Relaxed structures from a DFT study of these cases:
- a 2-atom Ir cluster on α-cristobalite SiO2(101) with 4.9 Si-H per nm²
- a single Ir adatom on α-cristobalite SiO2(101) with 4.9 Si-H per nm²
- a 3-atom Ir cluster on α-cristobalite SiO2(101) with 4.9 Si-H per nm²

They can include metastable forms and reference structures, such as a clean host or a free molecule. Learned potentials proposed many of the starting structures, and made any amorphous part.

A slab (H16Ir2O56Si32), relaxed in PBEsol with the first 40 atoms held:
106
Lattice="12.8567 0 0 -2.0524 12.6918 0 0 0 26.7" pbc="T T F"
H 7.08 2.814 2
H 3.353 5.987 2
H -0.375 9.16 2
H 8.755 12.333 2
H 1.73 0.184 2.474
H 10.859 3.357 2.474
H 7.132 6.53 2.474
H 3.405 9.703 2.474
O 5.86 1.102 3.332
O 2.133 4.275 3.332
O 11.262 7.448 3.332
O 7.535 10.621 3.332
Si 6.589 2.542 3.355
Si 2.862 5.715 3.355
Si -0.866 8.888 3.355
Si 8.264 12.061 3.355
Si 2.254 0.294 3.843
O 9.267 0.518 3.774
Si 11.383 3.467 3.843
O 5.539 3.691 3.774
Si 7.656 6.64 3.843
O 1.812 6.864 3.774
Si 3.929 9.813 3.843
O 10.941 10.037 3.774
O 0 2.816 3.898
O 9.129 5.989 3.898
O 5.402 9.162 3.898
O 1.675 12.335 3.898
Si 5.232 0.017 4.345
O 2.383 1.84 4.29
Si 1.505 3.19 4.345
O 11.512 5.013 4.29
Si 10.634 6.363 4.345
O 7.785 8.186 4.29
Si 6.907 9.536 4.345
O 4.058 11.359 4.29
O 7.806 2.578 4.414
O 4.078 5.75 4.414
O 0.351 8.923 4.414
O 9.48 12.096 4.414
Si 9.114 1.722 4.865
O 10.411 2.686 4.876
Si 5.38 4.894 4.857
O 6.686 5.85 4.882
Si 1.646 8.059 4.872
O 2.958 9.015 4.882
Si 10.782 11.241 4.858
O -0.762 12.189 4.88
O 1.647 3.822 5.827
O 10.615 6.988 5.841
O 5.23 0.611 5.862
O 6.904 10.13 5.861
O 8.97 1.179 6.39
O 5.185 4.311 6.359
O 1.394 7.491 6.369
O 10.553 10.693 6.363
O 0.001 2.163 7.028
Si 0.8 3.571 7.177
Si 4.623 0.352 7.342
Si 9.994 6.802 7.324
Si 6.265 9.928 7.339
O -0.15 4.86 7.367
O 9.113 5.431 7.371
O 5.424 8.536 7.376
O 1.841 11.596 7.396
O 3.547 1.531 7.69
O 9.034 8.057 7.68
O 5.282 11.176 7.678
Si 9.475 1.409 7.924
Si 5.649 4.517 7.9
Si 1.871 7.579 7.923
Si 11.082 10.948 7.88
O 3.366 6.953 8.044
O -0.339 10.223 8.068
O 10.94 0.795 8.218
O 7.106 3.852 8.164
O -1.578 12.518 8.232
O 9.574 2.991 8.318
O 5.786 6.076 8.321
Si 12.509 1.243 8.373
O 1.889 3.489 8.444
O 11.188 6.779 8.417
Si 4.871 7.422 8.431
O 1.995 9.128 8.41
O 5.796 0.453 8.461
Si 8.641 4.319 8.459
O 7.417 9.939 8.482
Si 1.198 10.543 8.469
Si -0.43 5.739 8.746
Si 3.313 2.706 8.781
O 4.539 3.762 8.83
Si 8.81 9.176 8.845
Si 5.103 12.317 8.833
O 8.409 0.656 8.885
O 0.884 6.729 8.892
O 10.021 10.257 8.892
H 8.807 4.846 9.844
H 4.953 7.95 9.813
H 1.313 11.102 9.837
H 3.076 2.141 10.149
Ir 0.502 2.47 10.054
H 8.693 8.559 10.185
H 4.955 11.716 10.175
Ir 11.775 4.249 10.267
H 12.476 1.707 11.095
H -0.333 5.109 11.31

A slab (H16Ir2O56Si32), relaxed in rev-vdW-DF2 with the first 40 atoms held:
106
Lattice="12.8567 0 0 -2.0524 12.6918 0 0 0 26.7" pbc="T T F"
H 7.08 2.814 2
H 3.353 5.987 2
H -0.375 9.16 2
H 8.755 12.333 2
H 1.73 0.184 2.474
H 10.859 3.357 2.474
H 7.132 6.53 2.474
H 3.405 9.703 2.474
O 5.86 1.102 3.332
O 2.133 4.275 3.332
O 11.262 7.448 3.332
O 7.535 10.621 3.332
Si 6.589 2.542 3.355
Si 2.862 5.715 3.355
Si -0.866 8.888 3.355
Si 8.264 12.061 3.355
Si 2.254 0.294 3.843
O 9.267 0.518 3.774
Si 11.383 3.467 3.843
O 5.539 3.691 3.774
Si 7.656 6.64 3.843
O 1.812 6.864 3.774
Si 3.929 9.813 3.843
O 10.941 10.037 3.774
O 0 2.816 3.898
O 9.129 5.989 3.898
O 5.402 9.162 3.898
O 1.675 12.335 3.898
Si 5.232 0.017 4.345
O 2.383 1.84 4.29
Si 1.505 3.19 4.345
O 11.512 5.013 4.29
Si 10.634 6.363 4.345
O 7.785 8.186 4.29
Si 6.907 9.536 4.345
O 4.058 11.359 4.29
O 7.806 2.578 4.414
O 4.078 5.75 4.414
O 0.351 8.923 4.414
O 9.48 12.096 4.414
Si 9.111 1.719 4.871
O 10.412 2.684 4.886
Si 5.378 4.892 4.859
O 6.687 5.849 4.892
Si 1.644 8.057 4.877
O 2.96 9.015 4.892
Si 10.78 11.238 4.865
O -0.761 12.188 4.89
O 1.643 3.814 5.839
O 10.624 6.996 5.843
O 5.24 0.622 5.86
O 6.91 10.147 5.859
O 5.158 4.29 6.35
O 8.941 1.16 6.389
O 1.386 7.47 6.37
O 10.543 10.675 6.367
O 0.001 2.141 7.049
Si 0.807 3.549 7.197
Si 4.611 0.353 7.331
O 9.122 5.399 7.342
Si 9.989 6.786 7.321
O 5.427 8.524 7.347
Si 6.258 9.928 7.331
O -0.155 4.83 7.407
O 1.827 11.591 7.363
O 3.535 1.536 7.675
O 9.009 8.029 7.685
O 5.259 11.166 7.679
Si 9.457 1.381 7.924
Si 5.649 4.497 7.883
Si 1.886 7.564 7.92
Si 11.083 10.913 7.886
O 3.38 6.924 8.031
O 7.102 3.804 8.111
O -0.333 10.184 8.059
O 10.919 0.736 8.187
O -1.572 12.487 8.247
O 9.58 2.965 8.317
O 5.819 6.061 8.291
Si 12.482 1.2 8.375
Si 8.629 4.29 8.431
O 11.175 6.76 8.431
Si 4.89 7.402 8.408
O 2.027 9.122 8.391
Si 1.208 10.528 8.447
O 5.768 0.441 8.474
O 1.873 3.441 8.485
O 7.405 9.934 8.485
Si 3.323 2.692 8.801
O 4.535 3.771 8.83
Si -0.426 5.738 8.773
Si 5.077 12.303 8.845
O 8.388 0.642 8.898
O 0.891 6.732 8.903
Si 8.792 9.153 8.853
O 10.023 10.218 8.902
H 8.747 4.835 9.805
H 4.975 7.933 9.785
H 1.322 11.098 9.807
Ir 0.412 2.394 10.126
H 3.175 2.107 10.158
H 8.665 8.534 10.186
H 4.929 11.691 10.178
Ir 11.793 4.276 10.352
H 12.353 1.616 11.131
H -0.249 5.125 11.363

A slab (H16Ir3O56Si32, net moment 1 μB), relaxed in r2SCAN+rVV10 with the first 40 atoms held:
107
Lattice="12.8567 0 0 -2.0524 12.6918 0 0 0 26.7" pbc="T T F"
H 7.08 2.814 2
H 3.353 5.987 2
H -0.375 9.16 2
H 8.755 12.333 2
H 1.73 0.184 2.474
H 10.859 3.357 2.474
H 7.132 6.53 2.474
H 3.405 9.703 2.474
O 5.86 1.102 3.332
O 2.133 4.275 3.332
O 11.262 7.448 3.332
O 7.535 10.621 3.332
Si 6.589 2.542 3.355
Si 2.862 5.715 3.355
Si -0.866 8.888 3.355
Si 8.264 12.061 3.355
Si 2.254 0.294 3.843
O 9.267 0.518 3.774
Si 11.383 3.467 3.843
O 5.539 3.691 3.774
Si 7.656 6.64 3.843
O 1.812 6.864 3.774
Si 3.929 9.813 3.843
O 10.941 10.037 3.774
O 0 2.816 3.898
O 9.129 5.989 3.898
O 5.402 9.162 3.898
O 1.675 12.335 3.898
Si 5.232 0.017 4.345
O 2.383 1.84 4.29
Si 1.505 3.19 4.345
O 11.512 5.013 4.29
Si 10.634 6.363 4.345
O 7.785 8.186 4.29
Si 6.907 9.536 4.345
O 4.058 11.359 4.29
O 7.806 2.578 4.414
O 4.078 5.75 4.414
O 0.351 8.923 4.414
O 9.48 12.096 4.414
Si 5.376 4.895 4.844
Si 10.786 11.241 4.848
Si 9.095 1.714 4.859
O 10.405 2.666 4.866
O 6.685 5.841 4.864
Si 1.655 8.07 4.853
O 2.952 9.026 4.856
O -0.782 12.208 4.857
O 5.253 0.687 5.813
O 7.035 10.151 5.831
O 1.475 3.774 5.858
O 10.612 6.95 5.855
O 8.827 1.138 6.345
O 5.135 4.327 6.33
O 10.656 10.65 6.343
O 1.489 7.523 6.361
O 5.387 8.503 7.041
O 1.595 11.726 7.071
Si 4.472 0.425 7.191
Si 6.19 9.899 7.172
O -0.147 2.27 7.334
Si 0.781 3.602 7.307
Si 9.978 6.727 7.322
O 5.238 11.194 7.341
O 9.212 5.3 7.387
O 3.524 1.675 7.556
O -0.121 4.898 7.64
O 8.943 7.938 7.651
Si 9.237 1.255 7.906
Si 5.606 4.578 7.854
Si 1.964 7.803 7.889
Si 11.067 10.93 7.885
O 10.714 0.626 8.099
O 7.049 3.893 8.074
O 5.76 6.14 8.214
O 3.414 7.174 8.191
O 2.073 9.384 8.221
O -1.74 12.511 8.21
O -0.333 10.351 8.271
O 5.594 0.352 8.392
Si 12.23 1.125 8.386
O 9.364 2.806 8.356
Si 8.586 4.224 8.439
O 11.139 6.8 8.444
Si 4.985 7.575 8.364
Si 1.244 10.791 8.402
O 1.917 3.514 8.459
O 7.249 9.799 8.455
Si 3.321 2.764 8.749
Si 4.876 12.078 8.675
O 8.172 0.44 8.833
O 4.53 3.835 8.807
Si -0.336 6.021 8.798
O 0.883 7.08 8.846
Si 8.727 9.102 8.755
O 9.914 10.191 8.762
H 12.36 1.644 9.756
H 8.718 4.765 9.8
H 3.255 2.07 10.05
H -0.459 5.396 10.119
H 8.595 8.537 10.11
Ir 5.779 8.787 10.074
Ir 4.089 10.534 10.133
Ir 2.133 11.974 10.09
H 4.909 7.989 11.092
H 1.236 11.255 11.141
H 4.876 11.215 11.264

A slab (H16Ir3O56Si32, net moment 1 μB), relaxed in r2SCAN+rVV10 with the first 40 atoms held:
107
Lattice="12.8567 0 0 -2.0524 12.6918 0 0 0 26.7" pbc="T T F"
H 7.08 2.814 2
H 3.353 5.987 2
H -0.375 9.16 2
H 8.755 12.333 2
H 1.73 0.184 2.474
H 10.859 3.357 2.474
H 7.132 6.53 2.474
H 3.405 9.703 2.474
O 5.86 1.102 3.332
O 2.133 4.275 3.332
O 11.262 7.448 3.332
O 7.535 10.621 3.332
Si 6.589 2.542 3.355
Si 2.862 5.715 3.355
Si -0.866 8.888 3.355
Si 8.264 12.061 3.355
Si 2.254 0.294 3.843
O 9.267 0.518 3.774
Si 11.383 3.467 3.843
O 5.539 3.691 3.774
Si 7.656 6.64 3.843
O 1.812 6.864 3.774
Si 3.929 9.813 3.843
O 10.941 10.037 3.774
O 0 2.816 3.898
O 9.129 5.989 3.898
O 5.402 9.162 3.898
O 1.675 12.335 3.898
Si 5.232 0.017 4.345
O 2.383 1.84 4.29
Si 1.505 3.19 4.345
O 11.512 5.013 4.29
Si 10.634 6.363 4.345
O 7.785 8.186 4.29
Si 6.907 9.536 4.345
O 4.058 11.359 4.29
O 7.806 2.578 4.414
O 4.078 5.75 4.414
O 0.351 8.923 4.414
O 9.48 12.096 4.414
Si 5.384 4.894 4.848
Si 10.778 11.242 4.844
Si 9.109 1.723 4.852
O 10.407 2.68 4.857
O 6.673 5.862 4.858
Si 1.642 8.061 4.857
O 2.95 9.013 4.866
O -0.77 12.188 4.864
O 1.632 3.806 5.83
O 10.655 7.03 5.815
O 5.21 0.61 5.853
O 6.877 10.124 5.857
O 5.253 4.303 6.345
O 1.378 7.485 6.344
O 10.54 10.676 6.332
O 8.942 1.161 6.354
O -0.03 2.179 7.052
O 9.038 5.397 7.085
Si 0.787 3.568 7.174
Si 9.875 6.78 7.197
Si 4.571 0.393 7.318
O -0.158 4.869 7.338
O 5.256 8.622 7.332
Si 6.183 9.954 7.306
O 1.744 11.662 7.38
O 3.541 1.608 7.647
O 8.935 8.038 7.555
O 5.278 11.25 7.638
Si 9.412 1.454 7.88
Si 5.662 4.588 7.887
Si 1.788 7.617 7.903
Si 11.007 10.936 7.856
O 3.261 6.985 8.106
O -0.409 10.249 8.083
O 10.863 0.83 8.191
O 9.517 3.039 8.184
O 5.714 6.171 8.205
O -1.695 12.501 8.206
O 7.117 4.008 8.278
O 1.915 9.171 8.341
O 5.731 0.459 8.442
Si 12.431 1.238 8.364
Si 8.695 4.441 8.401
O 10.993 6.7 8.398
Si 4.78 7.478 8.386
Si 1.131 10.584 8.435
O 1.843 3.466 8.456
O 7.319 9.869 8.459
Si -0.518 5.753 8.672
Si 8.725 9.123 8.75
O 8.33 0.741 8.843
Si 3.317 2.767 8.755
O 4.505 3.857 8.766
O 0.717 6.814 8.832
O 9.928 10.2 8.811
Si 5.061 12.372 8.797
H 4.918 7.994 9.756
H 1.271 11.121 9.797
H 8.66 8.428 10.05
H 3.182 2.198 10.109
Ir 0.369 2.422 10.099
Ir 11.584 4.21 10.146
Ir 9.582 5.582 10.124
H 4.937 11.748 10.118
H 12.36 1.621 11.114
H 8.704 4.842 11.174
H -0.575 4.95 11.298

A slab (H16Ir3O56Si32, net moment 1 μB), relaxed in PBEsol with the first 40 atoms held:
107
Lattice="12.8567 0 0 -2.0524 12.6918 0 0 0 26.7" pbc="T T F"
H 7.08 2.814 2
H 3.353 5.987 2
H -0.375 9.16 2
H 8.755 12.333 2
H 1.73 0.184 2.474
H 10.859 3.357 2.474
H 7.132 6.53 2.474
H 3.405 9.703 2.474
O 5.86 1.102 3.332
O 2.133 4.275 3.332
O 11.262 7.448 3.332
O 7.535 10.621 3.332
Si 6.589 2.542 3.355
Si 2.862 5.715 3.355
Si -0.866 8.888 3.355
Si 8.264 12.061 3.355
Si 2.254 0.294 3.843
O 9.267 0.518 3.774
Si 11.383 3.467 3.843
O 5.539 3.691 3.774
Si 7.656 6.64 3.843
O 1.812 6.864 3.774
Si 3.929 9.813 3.843
O 10.941 10.037 3.774
O 0 2.816 3.898
O 9.129 5.989 3.898
O 5.402 9.162 3.898
O 1.675 12.335 3.898
Si 5.232 0.017 4.345
O 2.383 1.84 4.29
Si 1.505 3.19 4.345
O 11.512 5.013 4.29
Si 10.634 6.363 4.345
O 7.785 8.186 4.29
Si 6.907 9.536 4.345
O 4.058 11.359 4.29
O 7.806 2.578 4.414
O 4.078 5.75 4.414
O 0.351 8.923 4.414
O 9.48 12.096 4.414
Si 9.098 1.714 4.872
O 10.411 2.667 4.882
Si 5.379 4.894 4.857
O 6.692 5.843 4.881
Si 1.658 8.069 4.866
O 2.959 9.028 4.874
Si 10.788 11.24 4.863
O -0.775 12.209 4.875
O 5.261 0.679 5.825
O 7.035 10.146 5.842
O 1.479 3.763 5.873
O 10.613 6.944 5.868
O 8.827 1.149 6.37
O 5.133 4.337 6.355
O 1.493 7.533 6.388
O 10.657 10.66 6.373
O 5.377 8.492 7.052
O 1.589 11.712 7.081
Si 4.47 0.415 7.207
Si 6.182 9.895 7.19
Si 0.784 3.585 7.329
Si 9.98 6.715 7.342
O 5.238 11.207 7.348
O -0.156 2.256 7.353
O 9.206 5.286 7.406
O 3.52 1.679 7.547
O -0.117 4.892 7.66
O 8.938 7.928 7.674
Si 9.235 1.258 7.941
Si 5.603 4.581 7.89
Si 1.967 7.807 7.925
Si 11.07 10.931 7.926
O 10.709 0.61 8.14
O 7.044 3.877 8.116
O 3.418 7.166 8.241
O 5.771 6.143 8.272
O 2.087 9.39 8.282
O -0.327 10.345 8.322
O -1.735 12.512 8.28
O 5.597 0.368 8.419
Si 12.224 1.129 8.436
O 9.373 2.807 8.415
Si 4.993 7.587 8.406
Si 1.252 10.805 8.445
O 1.91 3.492 8.504
Si 8.583 4.227 8.486
O 11.137 6.792 8.478
O 7.248 9.811 8.48
Si 4.876 12.073 8.701
Si 3.325 2.741 8.773
O 4.525 3.831 8.848
Si -0.331 6.008 8.832
Si 8.723 9.088 8.791
O 9.92 10.177 8.81
O 8.169 0.443 8.877
O 0.885 7.08 8.889
H 12.349 1.669 9.81
H 8.716 4.784 9.852
H 3.28 2.007 10.072
Ir 5.815 8.833 10.075
Ir 2.17 12.021 10.089
H -0.454 5.38 10.166
H 8.555 8.525 10.158
Ir 4.086 10.536 10.153
H 4.958 8.033 11.117
H 1.269 11.321 11.163
H 4.89 11.218 11.285

A slab (H16Ir3O56Si32, net moment 1 μB), relaxed in rev-vdW-DF2 with the first 40 atoms held:
107
Lattice="12.8567 0 0 -2.0524 12.6918 0 0 0 26.7" pbc="T T F"
H 7.08 2.814 2
H 3.353 5.987 2
H -0.375 9.16 2
H 8.755 12.333 2
H 1.73 0.184 2.474
H 10.859 3.357 2.474
H 7.132 6.53 2.474
H 3.405 9.703 2.474
O 5.86 1.102 3.332
O 2.133 4.275 3.332
O 11.262 7.448 3.332
O 7.535 10.621 3.332
Si 6.589 2.542 3.355
Si 2.862 5.715 3.355
Si -0.866 8.888 3.355
Si 8.264 12.061 3.355
Si 2.254 0.294 3.843
O 9.267 0.518 3.774
Si 11.383 3.467 3.843
O 5.539 3.691 3.774
Si 7.656 6.64 3.843
O 1.812 6.864 3.774
Si 3.929 9.813 3.843
O 10.941 10.037 3.774
O 0 2.816 3.898
O 9.129 5.989 3.898
O 5.402 9.162 3.898
O 1.675 12.335 3.898
Si 5.232 0.017 4.345
O 2.383 1.84 4.29
Si 1.505 3.19 4.345
O 11.512 5.013 4.29
Si 10.634 6.363 4.345
O 7.785 8.186 4.29
Si 6.907 9.536 4.345
O 4.058 11.359 4.29
O 7.806 2.578 4.414
O 4.078 5.75 4.414
O 0.351 8.923 4.414
O 9.48 12.096 4.414
Si 9.097 1.712 4.877
O 10.413 2.667 4.893
Si 5.377 4.891 4.863
O 6.693 5.842 4.891
Si 1.656 8.066 4.871
O 2.961 9.027 4.884
Si 10.786 11.237 4.867
O -0.773 12.208 4.885
O 5.255 0.685 5.83
O 7.037 10.149 5.847
O 1.482 3.783 5.868
O 10.62 6.959 5.865
O 8.818 1.13 6.371
O 5.122 4.314 6.355
O 1.474 7.503 6.384
O 10.639 10.638 6.37
O 5.385 8.48 7.068
O 1.603 11.697 7.095
Si 4.47 0.414 7.217
Si 6.188 9.889 7.198
O -0.132 2.239 7.339
Si 0.78 3.594 7.322
Si 9.973 6.72 7.335
O 9.213 5.277 7.386
O 5.222 11.188 7.366
O 3.501 1.663 7.578
O -0.153 4.882 7.659
O 8.917 7.927 7.664
Si 9.255 1.239 7.937
Si 5.619 4.549 7.886
Si 1.971 7.766 7.92
Si 11.074 10.903 7.921
O 10.733 0.579 8.116
O 7.063 3.833 8.087
O 3.422 7.104 8.208
O 5.807 6.116 8.261
O 2.113 9.354 8.263
O -0.323 10.289 8.29
O -1.699 12.489 8.272
O 5.587 0.352 8.438
Si 12.249 1.105 8.422
O 9.413 2.794 8.404
Si 4.993 7.544 8.401
Si 1.255 10.758 8.438
O 1.911 3.527 8.497
Si 8.6 4.207 8.467
O 11.124 6.803 8.483
O 7.237 9.798 8.503
Si 4.878 12.072 8.718
Si 3.313 2.75 8.792
Si -0.352 5.999 8.841
Si 8.718 9.079 8.801
O 9.918 10.17 8.817
O 8.185 0.434 8.884
O 4.542 3.813 8.861
O 0.886 7.053 8.897
H 12.363 1.646 9.793
H 8.715 4.77 9.829
H 3.234 2.05 10.097
Ir 5.762 8.746 10.146
H -0.484 5.366 10.166
H 8.588 8.498 10.157
Ir 4.101 10.532 10.198
Ir 2.108 11.939 10.161
H 4.902 7.925 11.172
H 1.203 11.211 11.216
H 4.885 11.215 11.351
